Relaxed surfaces of YZr2N3 (C2/m)

Miller indices refer to the conventional cell with roughly a = 5.7 Å, b = 9.9 Å, c = 5.7 Å, beta = 109.5°. A slab's termination, or an adsorbate's site, needn't be the most stable one. Unless it was free, the lattice is the bulk crystal's, which may come from another functional.

A (10-1) slab (30 N, 10 Y and 20 Zr atoms), relaxed in r2SCAN:
60
Lattice="6.6171 0 0 0 9.8999 0 0 0 24.7558" pbc="T T F"
N 1.766 0 7.736
N 4.847 0 7.743
Y 0 1.683 7.673
N 1.707 3.345 7.677
N 4.917 3.35 7.71
N 4.917 6.55 7.71
N 1.707 6.555 7.677
Y 0 8.217 7.673
Zr 3.317 1.658 7.847
Zr 3.317 8.241 7.847
Zr 3.313 4.95 7.862
Zr 6.583 4.95 7.867
N 3.328 1.607 9.967
N 6.579 1.611 10.026
N 3.377 4.95 10.023
N 3.328 8.293 9.967
N 6.579 8.289 10.026
Zr 1.603 0 10.054
Zr 4.99 0 10.07
Y 1.627 3.292 10.078
Zr 4.979 3.279 10.05
N 6.538 4.95 10.055
Y 1.627 6.608 10.078
Zr 4.979 6.621 10.05
N 4.975 3.338 12.325
N 4.975 6.562 12.325
N 1.554 0 12.394
N 5.03 0 12.362
Y 3.292 1.65 12.378
Zr 6.601 1.648 12.378
N 1.609 3.338 12.431
Zr 3.292 4.95 12.378
Zr 6.601 4.95 12.378
N 1.609 6.562 12.431
Y 3.292 8.25 12.378
Zr 6.601 8.252 12.378
Zr 1.594 0 14.686
Zr 4.981 0 14.702
N 0.005 1.611 14.73
Zr 1.605 3.279 14.706
Y 4.957 3.292 14.678
N 0.046 4.95 14.701
N 3.207 4.95 14.733
Zr 1.605 6.621 14.706
Y 4.957 6.608 14.678
N 0.005 8.289 14.73
N 3.256 1.607 14.788
N 3.256 8.293 14.788
Zr 3.267 1.658 16.909
Zr 0.001 4.95 16.888
Zr 3.271 4.95 16.894
Zr 3.267 8.241 16.909
N 1.737 0 17.012
N 4.818 0 17.019
N 1.667 3.35 17.046
N 1.667 6.55 17.046
Y 6.584 1.683 17.083
N 4.877 3.345 17.079
N 4.877 6.555 17.079
Y 6.584 8.217 17.083

A (131) slab (30 N, 10 Y and 20 Zr atoms), relaxed in r2SCAN:
60
Lattice="7.3946 0 0 2.9793 8.8652 0 0 0 24.7704" pbc="T T F"
N 6.208 0.383 7.686
N 1.862 1.915 7.721
N 4.797 3.249 7.681
N 7.849 4.787 7.746
Y 5.561 5.513 7.68
N 3.25 6.237 7.742
N 6.398 7.794 7.729
Y 4.084 8.524 7.67
Zr 4.092 1.125 7.863
Zr 7.058 2.592 7.887
Zr 2.558 4.044 7.855
Zr 8.518 7.004 7.855
N 4.025 1.076 10.025
N 2.544 4.085 9.975
N 5.576 5.591 10.034
N 8.517 6.973 9.979
N 4.148 8.479 10.044
Y 6.312 0.365 10.081
Zr 1.852 1.811 10.057
N 7.09 2.614 10.059
Y 4.82 3.341 10.086
Zr 7.746 4.811 10.071
Zr 3.396 6.305 10.06
Zr 6.277 7.753 10.06
N 1.85 1.804 12.333
N 6.257 7.769 12.319
N 6.312 0.424 12.437
Zr 4.081 1.114 12.385
Zr 7.052 2.596 12.359
Y 2.609 4.073 12.39
N 7.725 4.775 12.393
Zr 5.571 5.546 12.385
N 3.417 6.317 12.378
Y 8.532 7.019 12.381
Zr 4.09 8.496 12.411
N 4.885 3.323 12.452
Zr 6.31 0.416 14.714
N 4.138 1.151 14.745
Y 1.851 1.862 14.689
N 6.993 2.613 14.727
Zr 4.865 3.339 14.71
Zr 7.746 4.787 14.71
N 5.565 5.501 14.737
Zr 3.395 6.281 14.699
Y 6.321 7.752 14.684
N 4.051 8.479 14.711
N 2.624 4.119 14.791
N 8.598 7.008 14.796
Zr 4.07 1.102 16.907
Zr 2.624 4.088 16.915
Zr 8.583 7.049 16.916
Zr 4.084 8.5 16.883
N 6.301 0.313 17.05
N 4.744 3.298 17.041
N 7.891 4.855 17.029
N 3.293 6.306 17.025
N 1.955 1.844 17.084
Y 7.057 2.568 17.1
Y 5.58 5.579 17.09
N 6.344 7.843 17.089
